Relaxed structures from a DFT study of these cases:
- an O vacancy with added N near the interface of amorphous HfO2 on amorphous InGa3Zn2O8
- an O vacancy near the interface of amorphous HfO2 on amorphous InGa3Zn2O8

They can include metastable forms and reference structures, such as a clean host or a free molecule. Learned potentials proposed many of the starting structures, and made any amorphous part.

A periodic cell (Ga30Hf40In10NO159Zn20, charge -1), relaxed in r2SCAN:
260
Lattice="11 0 0 0 11 0 0 0 25.96" pbc="T T T"
O 6.298 8.372 -0.001
Ga 0.863 4.836 0.185
O 0.634 1.324 0.376
Ga 1.819 9.343 0.549
O 4.521 5.732 0.711
O 4.297 10.97 0.651
O 0.546 8.032 0.795
O 10.272 5.82 0.939
O 3.458 8.444 0.901
Zn 4.775 1.872 0.99
In 9.737 2.427 1.094
O 7.69 9.957 1.316
Zn 7.284 0.845 1.719
O 1.837 5.497 1.663
O 7.182 5.848 1.71
Zn 7.084 7.959 1.787
In 9.782 9.808 1.826
O 1.032 10.35 1.925
Ga 1.399 1.28 2.136
O 6.236 2.589 2.132
Zn 5.746 4.542 2.116
Ga 4.515 9.759 2.091
O 3.158 2.007 2.168
Ga 0.507 6.757 2.256
O 9.038 7.772 2.32
O 0.59 3.025 2.38
O 9.343 0.849 2.468
O 8.881 3.699 2.547
Ga 8.89 5.581 2.544
In 3.474 6.753 2.451
Zn 2.632 3.825 2.68
O 5.245 8.06 2.844
O 5.768 0.038 2.993
O 1.706 7.84 3.14
O 4.247 4.88 3.344
O 10.59 5.777 3.546
O 3.335 10.146 3.454
Zn 4.04 0.982 3.712
Zn 7.578 2.811 3.653
Ga 1.495 9.648 3.725
Ga 0.179 4.056 3.901
O 10.313 9.63 3.968
O 1.179 0.741 4.059
O 8.174 6.027 4.298
In 10.089 0.776 4.521
O 1.916 4.274 4.536
In 9.073 7.929 4.483
Ga 6.756 10.645 4.481
Ga 5.484 7.844 4.699
O 7.12 8.874 4.659
O 3.503 6.886 4.831
O 8.017 0.99 4.922
O 10.255 2.937 5.025
O 6.565 3.575 5.043
Ga 3.491 5.035 5.138
O 3.666 1.964 5.256
Ga 7.245 5.15 5.599
O 1.632 9.297 5.576
O 5.917 6.406 5.724
O 5.885 0.238 5.981
In 1.899 1.233 6.042
Ga 2.794 8.018 6.087
Zn 5.071 2.87 6.156
O 4.602 8.681 6.296
O 9.768 7.881 6.423
O 10.843 0.308 6.555
Zn 0.036 9.298 6.693
Ga 7.475 1.12 6.802
Ga 10.418 3.384 6.809
O 4.062 4.502 6.808
O 10.618 5.159 7.119
Ga 4.771 10.354 7.108
O 1.039 2.641 7.343
O 8.011 5.095 7.295
Zn 5.685 7.244 7.408
O 3.065 10.994 7.378
O 9.08 2.269 7.526
O 6.299 2.335 7.552
Ga 9.169 6.557 7.564
O 2.119 7.395 7.671
O 8.353 10.684 7.695
Ga 9.912 0.625 8.207
Zn 0.997 5.854 8.159
O 7.449 7.613 8.178
O 0.485 9.753 8.621
O 5.793 10.301 8.611
Ga 4.248 4.628 8.722
Ga 7.513 9.381 8.832
In 7.716 3.499 8.861
O 4.59 6.645 8.871
Ga 2.248 10.324 8.895
Zn 1.748 2.643 9.055
O 10.335 6.855 9.092
Zn 5.495 1.52 9.18
O 3.764 2.856 9.155
Ga 2.904 7.372 9.425
O 5.999 4.573 9.495
O 2.413 5.434 9.547
O 3.499 9.158 9.58
O 7.342 1.639 9.79
O 1.993 0.76 9.961
O 9.996 0.93 10.033
Ga 10.798 8.643 9.964
O 9.022 9.193 10.043
In 6.403 6.567 10.13
O 9.303 3.988 10.165
Ga 9.697 5.761 10.499
O 6.519 8.811 10.496
O 1.4 7.787 10.595
Ga 4.952 9.873 10.615
O 4.868 0.7 10.783
O 1.25 3.108 10.857
Ga 8.357 0.869 11.031
Zn 0.548 0.423 11.147
In 3.337 2.005 11.202
N 8.229 6.614 11.209
Ga 1.902 4.842 11.328
Ga 8.079 8.589 11.647
O 0.071 5.319 11.676
O 3.544 4.014 11.815
O 5.093 6.671 11.818
O 0.126 9.588 11.809
In 10.197 3.133 11.992
O 8.118 10.483 12.274
O 4.607 9.414 12.367
O 8.298 2.013 12.52
Ga 4.828 5.046 12.508
Ga 1.154 8.086 12.479
O 10.933 1.278 12.799
Zn 7.875 5.55 12.788
O 2.099 6.324 12.837
O 2.81 0.949 12.92
O 6.41 4.373 13.16
Zn 5.694 8.058 13.157
Zn 10.11 10.441 13.307
O 10.625 7.473 13.435
O 7.607 7.963 13.371
O 0.965 3.609 13.576
O 9.383 4.514 13.635
Zn 3.503 10.239 13.588
Hf 0.25 5.54 13.822
O 2.153 8.657 14.022
Hf 7.46 0.959 14.066
Hf 1.503 1.795 14.149
O 4.238 5.255 14.353
Zn 9.066 7.634 14.622
O 5.759 2.093 14.719
Hf 3.17 6.948 14.681
O 8.812 10.71 14.831
O 0.411 10.726 14.945
O 4.922 7.961 14.956
Hf 5.644 4.068 15.095
O 6.038 10.647 15.248
O 8.571 2.23 15.301
O 1.644 5.725 15.343
O 3.072 2.51 15.469
O 3.2 10.681 15.471
O 10.083 5.973 15.6
O 7.246 5.143 15.673
Hf 9.066 4.194 15.81
O 0.543 1.973 15.934
Hf 9.919 0.823 16.134
Hf 4.594 1.004 16.087
Hf 1.539 9.5 16.097
O 7.966 7.961 16.154
Hf 6.154 8.911 16.389
O 2.682 7.721 16.582
O 10.96 8.133 16.689
O 10.938 4.092 16.976
Hf 1.861 2.999 17.146
O 5.37 3.995 17.091
Hf 0.676 6.232 17.051
O 10.104 10.391 17.541
O 5.937 1.23 17.606
O 5.471 7.215 17.551
O 8.433 4.289 17.706
Hf 6.809 5.651 17.831
Hf 9.114 8.521 17.765
O 9.495 1.829 17.91
O 3.482 1.873 17.884
O 4.9 9.742 17.874
O 7.46 9.72 17.916
O 2.095 10.163 17.85
O 2.16 4.857 17.995
Hf 3.672 8.098 18.409
O 1.04 1.878 18.654
O 8.222 6.861 18.681
Hf 5.263 2.846 18.817
Hf 10.081 3.644 18.871
O 10.741 5.763 18.868
O 1.644 7.534 18.97
Hf 6.39 10.958 19.218
Hf 10.05 0.438 19.289
Hf 2.642 0.521 19.31
O 6.067 4.772 19.457
O 10.13 8.432 19.554
O 3.831 6.472 19.667
O 6.907 2.095 19.798
Hf 1.779 5.644 19.905
O 4.609 0.938 19.985
O 3.237 9.43 20.069
O 8.342 10.814 20.133
O 8.851 4.52 20.227
O 0.764 10.793 20.178
O 0.704 3.95 20.346
O 4.157 3.446 20.431
Hf 9.463 6.49 20.43
O 9.835 2.104 20.487
Hf 0.962 8.777 20.507
O 6.126 9.741 20.923
O 2.355 1.606 21.154
Hf 4.738 5.324 21.179
Hf 7.631 3.254 21.278
O 0.407 6.795 21.253
O 8.056 7.678 21.31
Hf 0.557 2.322 21.525
O 2.655 5.593 21.735
Hf 8.092 9.62 21.81
Hf 4.356 9.042 21.851
O 10.256 9.482 21.924
Hf 4.203 2.01 22.002
O 6.641 4.891 21.986
O 5.295 7.179 22.008
O 2.278 8.437 22.141
O 9.143 5.697 22.445
O 6.226 2.133 22.492
O 4.218 10.956 22.511
O 8.694 2.815 22.949
O 4.241 3.973 22.901
Hf 7.243 6.661 22.937
O 0.47 3.481 23.134
Hf 1.628 6.754 23.07
O 0.418 0.934 23.226
O 7.211 8.691 23.493
O 8.662 10.758 23.488
Hf 10.653 10.151 23.736
Hf 9.64 4.388 23.885
O 0.307 8.194 23.945
O 3.166 1.706 24.017
O 4.283 8.915 24.002
Hf 7.102 2.189 24.398
O 3.104 6.358 24.391
O 0.314 5.784 24.507
O 5.801 5.955 24.453
Hf 3.922 10.851 24.551
O 6.066 0.299 24.67
Hf 1.264 2.17 24.661
O 8.49 6.527 24.714
Hf 4.142 4.474 24.794
O 1.923 10.279 24.945
O 8.02 3.914 25.073
Hf 7.494 9.955 25.152
Hf 4.64 7.447 25.348
O 5.417 2.987 25.395
Hf 10.189 7.349 25.391
O 10.668 3.484 25.523
O 2.328 3.815 25.466
O 9.598 9.403 25.505
Zn 7.191 5.474 25.812
O 8.207 1.259 25.872

A periodic cell (Ga30Hf40In10NO159Zn20, charge -1), relaxed in r2SCAN:
260
Lattice="11 0 0 0 11 0 0 0 25.96" pbc="T T T"
O 6.309 8.391 0.01
Ga 0.941 4.833 0.157
O 0.714 1.332 0.381
Ga 1.847 9.365 0.548
O 4.316 10.985 0.66
O 4.56 5.746 0.758
O 0.525 8.095 0.847
O 10.329 5.825 0.917
O 3.474 8.455 0.91
Zn 4.821 1.877 0.995
In 9.817 2.444 1.107
O 7.749 9.959 1.297
Zn 7.346 0.848 1.704
O 1.874 5.502 1.657
O 7.218 5.849 1.696
Zn 7.106 7.966 1.781
In 9.834 9.791 1.811
O 1.098 10.37 1.946
Ga 1.458 1.287 2.143
O 6.265 2.621 2.138
Zn 5.736 4.573 2.065
Ga 4.532 9.774 2.096
O 3.208 2.028 2.193
Ga 0.546 6.761 2.252
O 9.042 7.76 2.34
O 0.635 3.028 2.39
O 9.389 0.851 2.464
Ga 8.918 5.612 2.538
In 3.506 6.763 2.469
O 8.936 3.723 2.554
Zn 2.673 3.841 2.712
O 5.259 8.08 2.87
O 5.804 0.058 2.969
O 1.745 7.842 3.148
O 4.275 4.906 3.393
O 10.616 5.795 3.542
O 3.381 10.159 3.494
Zn 7.583 2.869 3.632
Zn 4.089 1.004 3.729
Ga 1.535 9.651 3.735
Ga 0.187 4.068 3.889
O 10.328 9.631 3.964
O 1.195 0.753 4.07
O 8.191 6.038 4.297
In 10.095 0.787 4.504
In 9.067 7.951 4.487
Ga 6.759 10.655 4.471
O 1.92 4.295 4.557
Ga 5.455 7.895 4.739
O 7.114 8.892 4.694
O 8.019 0.992 4.923
O 3.491 6.916 4.89
O 10.257 2.964 5.026
O 6.613 3.562 5.098
Ga 3.486 5.067 5.177
O 3.684 1.992 5.267
Ga 7.215 5.195 5.562
O 1.618 9.307 5.591
O 5.904 6.45 5.743
O 5.85 0.249 5.959
In 1.902 1.258 6.021
Ga 2.773 8.037 6.148
Zn 5.061 2.919 6.179
O 9.736 7.901 6.442
O 4.583 8.703 6.369
O 10.802 0.328 6.544
Zn 0.011 9.316 6.687
Ga 7.428 1.132 6.764
Ga 10.429 3.41 6.804
O 4.082 4.548 6.857
Ga 4.732 10.403 7.128
O 1.052 2.671 7.298
O 7.898 5.215 7.299
O 10.503 5.158 7.283
O 3.006 0.013 7.389
O 9.06 2.321 7.54
Zn 5.655 7.21 7.467
O 6.28 2.333 7.582
Ga 9.055 6.668 7.633
O 2.034 7.456 7.723
O 8.272 10.754 7.742
Ga 9.883 0.614 8.191
O 7.389 7.702 8.226
Zn 0.875 5.935 8.27
O 5.742 10.485 8.641
In 7.671 3.602 8.681
O 0.34 9.831 8.654
Ga 4.194 4.679 8.805
O 4.541 6.655 8.941
Ga 7.385 9.46 8.889
Ga 2.151 10.332 8.893
Zn 1.75 2.658 9.013
Zn 5.396 1.572 9.232
O 3.739 2.894 9.187
O 10.168 6.943 9.182
Ga 2.825 7.408 9.482
O 5.982 4.6 9.637
O 2.33 5.494 9.585
O 3.435 9.197 9.571
O 1.912 0.774 9.956
O 9.862 1.019 10.003
Ga 10.636 8.726 10.031
O 7.141 2.028 10.075
O 8.863 9.382 10.129
In 6.303 6.622 10.318
O 8.837 4.154 10.423
O 6.313 8.866 10.514
O 1.289 7.886 10.604
O 1.105 3.14 10.743
Ga 9.493 5.912 10.657
Ga 4.778 9.94 10.727
O 4.747 0.766 10.864
Ga 8.29 0.944 11.026
Zn 0.446 0.482 11.123
In 3.177 2.031 11.288
Ga 1.755 4.843 11.347
N 8.111 6.85 11.396
Zn 7.109 3.491 11.512
O 10.949 5.349 11.624
Ga 7.852 8.799 11.739
O 3.398 4.054 11.785
O 4.931 6.695 11.92
O 10.991 9.629 11.861
In 10.162 3.227 12.024
O 7.641 10.677 12.199
O 4.335 9.456 12.439
O 8.222 2.136 12.52
Ga 1.015 8.064 12.507
Ga 4.618 5.074 12.614
O 10.765 1.288 12.711
O 2.041 6.372 12.845
O 2.524 1.029 12.983
O 6.08 4.023 12.98
Zn 5.525 8.138 13.182
O 0.924 3.706 13.34
Zn 8.442 6.595 13.388
O 10.473 7.377 13.359
Zn 10.17 10.476 13.405
O 7.41 8.262 13.519
O 9.273 4.676 13.636
Zn 3.199 10.316 13.646
Hf 0.203 5.577 13.893
Hf 7.192 0.826 14.041
O 1.919 8.685 14.11
Hf 1.218 1.927 14.231
O 4.248 5.244 14.46
Hf 3.095 6.985 14.702
O 8.746 10.708 14.679
O 5.382 1.871 14.76
O 4.852 7.936 14.997
O 0.411 0.057 15.115
Hf 5.617 3.891 15.073
O 6.093 10.498 15.244
O 10.477 2.484 15.263
O 1.689 5.68 15.338
O 7.987 2.112 15.391
O 7.207 4.984 15.546
O 2.462 2.576 15.642
O 3.094 10.622 15.565
Hf 9.058 4.009 15.665
O 10.23 5.672 15.739
Hf 9.647 0.874 16.066
Hf 1.352 9.543 16.241
Hf 4.69 0.613 16.28
O 7.819 7.486 16.425
Hf 6.226 8.708 16.356
O 2.596 7.727 16.596
O 10.949 8.004 16.717
O 5.318 3.931 17.041
Hf 0.759 6.138 17.076
O 0.227 3.902 17.209
O 10.283 10.333 17.393
Hf 2.044 3.071 17.47
O 6.134 1.212 17.633
O 8.536 4.31 17.621
O 5.424 7.232 17.6
Hf 6.952 5.724 17.665
Hf 9.146 8.384 17.726
O 4.915 9.83 17.659
O 7.574 9.708 17.798
O 3.641 1.76 17.922
O 9.482 1.77 17.9
O 2.178 9.984 17.966
O 2.376 4.995 18.054
Hf 3.658 8.141 18.381
O 1.122 1.586 18.554
Hf 5.426 2.845 18.78
O 8.274 6.809 18.806
Hf 10.088 3.589 18.857
O 10.806 5.738 18.912
O 1.689 7.546 19.054
Hf 10.256 0.357 19.173
Hf 6.603 10.984 19.214
O 6.149 4.814 19.345
Hf 2.815 0.404 19.354
O 10.159 8.445 19.542
O 3.882 6.542 19.718
O 7.07 2.113 19.811
Hf 1.844 5.658 19.949
O 4.802 0.919 20.008
O 3.468 9.448 20.068
O 8.509 10.786 20.09
O 0.9 3.818 20.195
O 8.956 4.481 20.284
O 0.886 10.752 20.263
O 10 2.023 20.416
O 4.291 3.426 20.393
Hf 9.509 6.45 20.46
Hf 0.956 8.748 20.554
O 6.264 9.723 20.876
O 2.501 1.555 21.106
Hf 4.842 5.334 21.076
Hf 7.702 3.255 21.318
O 0.446 6.752 21.311
O 8.162 7.671 21.377
Hf 0.683 2.241 21.466
O 2.735 5.559 21.755
Hf 4.496 9.021 21.843
Hf 8.187 9.621 21.794
Hf 4.334 1.985 21.97
O 6.709 4.903 21.954
O 5.382 7.156 22.017
O 10.343 9.425 21.96
O 2.38 8.412 22.099
O 6.327 2.119 22.519
O 9.172 5.673 22.525
O 4.363 10.937 22.523
O 8.803 2.738 22.934
O 4.332 3.934 22.872
Hf 7.281 6.675 22.964
O 0.577 3.433 23.07
Hf 1.727 6.756 23.069
O 0.513 0.909 23.205
O 7.166 8.744 23.443
O 8.74 10.735 23.488
Hf 9.779 4.295 23.819
Hf 10.743 10.14 23.754
O 3.254 1.684 24.003
O 0.442 8.202 23.988
O 4.305 8.891 24.017
Hf 7.178 2.203 24.426
O 3.163 6.325 24.416
O 0.368 5.769 24.48
O 5.842 5.943 24.478
Hf 4.002 10.833 24.549
Hf 1.359 2.137 24.648
O 6.149 0.306 24.724
Hf 4.217 4.456 24.737
O 8.465 6.758 24.768
O 1.97 10.307 24.948
O 8.101 3.98 24.982
Hf 7.553 9.914 25.122
O 5.495 2.998 25.408
O 2.4 3.802 25.441
Hf 10.255 7.339 25.375
Hf 4.669 7.433 25.377
O 10.753 3.47 25.507
O 9.67 9.421 25.499
Zn 7.299 5.509 25.796
O 8.293 1.335 25.903

A periodic cell (Ga30Hf40In10NO159Zn20, charge +1), relaxed in r2SCAN:
260
Lattice="11 0 0 0 11 0 0 0 25.96" pbc="T T T"
Ga 0.834 4.873 0.143
O 0.624 1.355 0.4
Ga 1.785 9.38 0.548
O 4.256 0.01 0.667
O 4.489 5.767 0.71
O 0.464 8.112 0.842
O 10.23 5.851 0.932
O 3.424 8.481 0.914
Zn 4.744 1.905 0.99
In 9.736 2.471 1.123
O 7.686 10.008 1.285
O 1.789 5.543 1.625
Zn 7.277 0.888 1.688
O 7.153 5.86 1.669
Zn 7.04 8.006 1.768
In 9.772 9.832 1.81
Zn 5.679 4.586 2.009
O 1.038 10.381 1.951
Ga 1.391 1.292 2.145
O 6.204 2.644 2.144
Ga 4.479 9.798 2.111
O 3.131 2.05 2.192
Ga 0.478 6.789 2.254
O 8.969 7.816 2.311
O 0.538 3.026 2.416
In 3.457 6.803 2.422
O 9.344 0.872 2.48
Ga 8.841 5.646 2.51
Zn 2.526 3.872 2.622
O 8.912 3.748 2.652
O 5.248 8.101 2.863
O 5.758 0.079 2.959
O 1.689 7.851 3.155
O 4.192 4.89 3.282
O 3.326 10.205 3.506
O 10.514 5.868 3.555
Zn 4.082 1.068 3.713
Zn 7.467 2.914 3.654
Ga 1.487 9.652 3.731
Ga 0.039 4.103 3.876
O 10.292 9.65 3.988
O 1.127 0.754 4.081
O 8.075 6.098 4.259
Ga 6.738 10.65 4.432
In 10.052 0.828 4.525
O 1.786 4.411 4.466
In 9.05 7.957 4.46
Ga 5.48 7.822 4.738
O 7.094 8.898 4.722
O 3.559 6.956 4.774
O 7.972 1.049 4.869
Ga 3.405 5.086 4.995
O 10.259 3.071 5.183
O 6.574 3.592 5.195
O 3.671 2.018 5.28
Ga 7.281 5.204 5.608
O 1.609 9.27 5.601
O 5.91 6.399 5.832
O 5.806 0.302 5.888
In 1.925 1.161 5.981
Ga 2.788 7.995 6.091
Zn 4.901 3.078 6.287
O 9.701 7.9 6.444
O 4.588 8.659 6.364
O 10.762 0.31 6.579
Ga 7.33 1.25 6.654
O 3.671 4.627 6.747
Zn 10.992 9.309 6.671
Ga 10.559 3.379 6.974
Ga 4.705 10.393 7.005
O 1.208 2.582 7.294
O 8.208 5.223 7.276
O 2.998 10.951 7.371
Zn 5.424 7.087 7.518
O 9.097 2.359 7.567
O 6.268 2.453 7.574
O 2.265 7.157 7.642
O 8.172 10.862 7.64
Zn 1.992 5.132 7.691
Ga 8.831 6.944 7.72
O 0.06 4.794 8.1
Ga 9.791 0.648 8.161
O 7.212 7.761 8.184
O 5.659 10.524 8.541
O 0.474 9.62 8.609
In 7.731 3.608 8.681
Ga 7.297 9.561 8.722
Ga 2.217 10.196 8.871
Zn 1.882 2.484 9.016
Zn 5.474 1.486 9.176
O 3.893 2.827 9.183
O 4.67 6.511 9.155
O 9.837 6.981 9.295
Ga 2.824 7.255 9.477
O 3.462 9.055 9.628
Ga 4.32 4.582 9.653
O 2.508 5.357 9.741
Ga 10.381 5.302 9.826
O 8.936 9.477 9.833
O 2.003 0.627 9.96
O 9.943 1.004 9.986
O 7.208 1.973 10.029
O 6.24 4.587 9.969
Ga 10.673 8.597 9.963
O 9.075 4.053 10.286
In 6.476 6.722 10.443
O 6.422 8.99 10.404
O 1.272 7.706 10.576
Ga 4.814 9.878 10.716
O 1.379 2.979 10.801
O 4.887 0.696 10.859
Ga 8.355 0.935 10.993
Zn 0.488 0.376 11.085
In 3.296 1.887 11.267
Ga 8.07 8.991 11.42
Zn 7.151 3.461 11.5
Ga 1.949 4.674 11.538
O 0.102 5.173 11.531
O 3.805 4.029 11.576
N 8.148 7.171 11.801
O -0.001 9.532 11.801
O 4.964 6.703 11.926
In 10.226 3.142 11.999
O 7.899 10.615 12.248
O 8.267 2.1 12.476
Ga 1.107 7.971 12.46
O 4.695 9.435 12.478
O 10.931 1.273 12.737
Ga 4.832 5.088 12.661
O 2.149 6.252 12.839
O 2.757 0.827 12.958
O 6.346 4.158 13.051
O 7.545 7.337 13.193
Zn 5.725 8.02 13.223
O 1.414 3.677 13.295
Zn 10.339 10.396 13.428
O 10.655 7.33 13.463
Zn 3.471 10.141 13.67
O 9.777 4.136 13.818
Hf 0.302 5.465 13.857
O 2.123 8.583 14.001
Hf 7.389 0.824 14.113
Hf 1.496 1.857 14.097
O 4.33 5.186 14.463
Zn 8.927 7.178 14.56
O 5.685 2.01 14.72
Hf 3.188 6.898 14.714
O 8.913 10.668 14.722
O 4.941 7.913 14.977
O 0.565 10.848 15.017
Hf 5.843 3.998 15.09
O 6.134 10.587 15.248
O 8.396 2.113 15.346
O 1.682 5.622 15.375
O 2.936 2.312 15.503
O 7.425 5.044 15.642
O 10.117 5.877 15.626
O 3.32 10.488 15.561
O 0.242 2.293 15.672
Hf 9.237 4 15.861
O 7.985 7.961 16.049
Hf 9.922 0.827 16.094
Hf 4.575 0.946 16.124
Hf 1.549 9.455 16.161
Hf 6.173 8.848 16.44
O 2.699 7.662 16.589
O 0.007 8.074 16.681
Hf 1.816 2.981 17.142
O 5.441 3.951 17.058
O 10.996 4.111 17.12
Hf 0.726 6.196 17.102
O 10.177 10.359 17.459
O 5.943 1.192 17.593
O 5.517 7.163 17.556
O 8.476 4.233 17.746
Hf 9.152 8.479 17.701
Hf 6.875 5.578 17.826
O 9.513 1.812 17.862
O 3.501 1.876 17.886
O 4.943 9.701 17.919
O 7.512 9.685 17.886
O 2.133 10.076 17.894
O 2.223 4.803 18.017
Hf 3.699 8.055 18.434
O 1.04 1.74 18.502
O 8.274 6.836 18.634
Hf 5.272 2.822 18.81
Hf 10.072 3.628 18.942
O 10.774 5.756 18.925
O 1.671 7.489 18.97
Hf 10.082 0.389 19.23
Hf 6.416 10.935 19.206
Hf 2.683 0.487 19.311
O 6.134 4.72 19.462
O 10.149 8.45 19.513
O 3.855 6.43 19.66
O 6.919 2.075 19.785
Hf 1.794 5.598 19.927
O 4.631 0.927 19.977
O 3.261 9.406 20.076
O 8.366 10.802 20.094
O 0.783 10.786 20.177
O 0.758 3.87 20.322
O 8.886 4.529 20.307
O 9.893 2.05 20.433
O 4.183 3.446 20.433
Hf 9.472 6.518 20.448
Hf 0.978 8.768 20.494
O 6.13 9.755 20.904
O 2.368 1.59 21.111
Hf 4.735 5.329 21.199
Hf 7.561 3.285 21.263
O 0.409 6.797 21.263
O 8.045 7.699 21.293
Hf 0.564 2.253 21.534
O 2.659 5.609 21.751
Hf 8.092 9.644 21.789
Hf 4.37 9.063 21.863
O 10.257 9.469 21.917
Hf 4.199 2.019 22.006
O 6.628 4.927 22.003
O 5.274 7.197 22.001
O 2.274 8.457 22.139
O 6.209 2.162 22.498
O 9.133 5.769 22.507
O 4.239 10.98 22.524
O 8.694 2.809 22.882
O 4.228 3.983 22.904
Hf 7.221 6.714 22.945
O 0.489 3.464 23.115
Hf 1.617 6.787 23.074
O 0.425 0.933 23.231
O 7.116 8.757 23.439
O 8.654 10.769 23.473
Hf 10.646 10.155 23.727
Hf 9.673 4.347 23.807
O 3.161 1.727 24.013
O 0.329 8.222 23.974
O 4.24 8.94 24.009
Hf 7.091 2.242 24.401
O 5.763 5.992 24.447
O 3.071 6.371 24.409
O 0.274 5.804 24.487
Hf 3.918 10.877 24.563
O 6.071 0.345 24.706
Hf 1.263 2.172 24.678
Hf 4.119 4.501 24.785
O 8.393 6.759 24.751
O 8.009 4.01 24.965
O 1.909 10.328 24.957
Hf 7.477 9.957 25.12
Hf 4.61 7.477 25.344
O 5.412 3.035 25.416
Hf 10.161 7.377 25.387
O 10.646 3.503 25.513
O 2.309 3.829 25.471
O 9.588 9.45 25.488
Zn 7.203 5.543 25.767
O 8.211 1.388 25.895
O 6.248 8.425 25.956
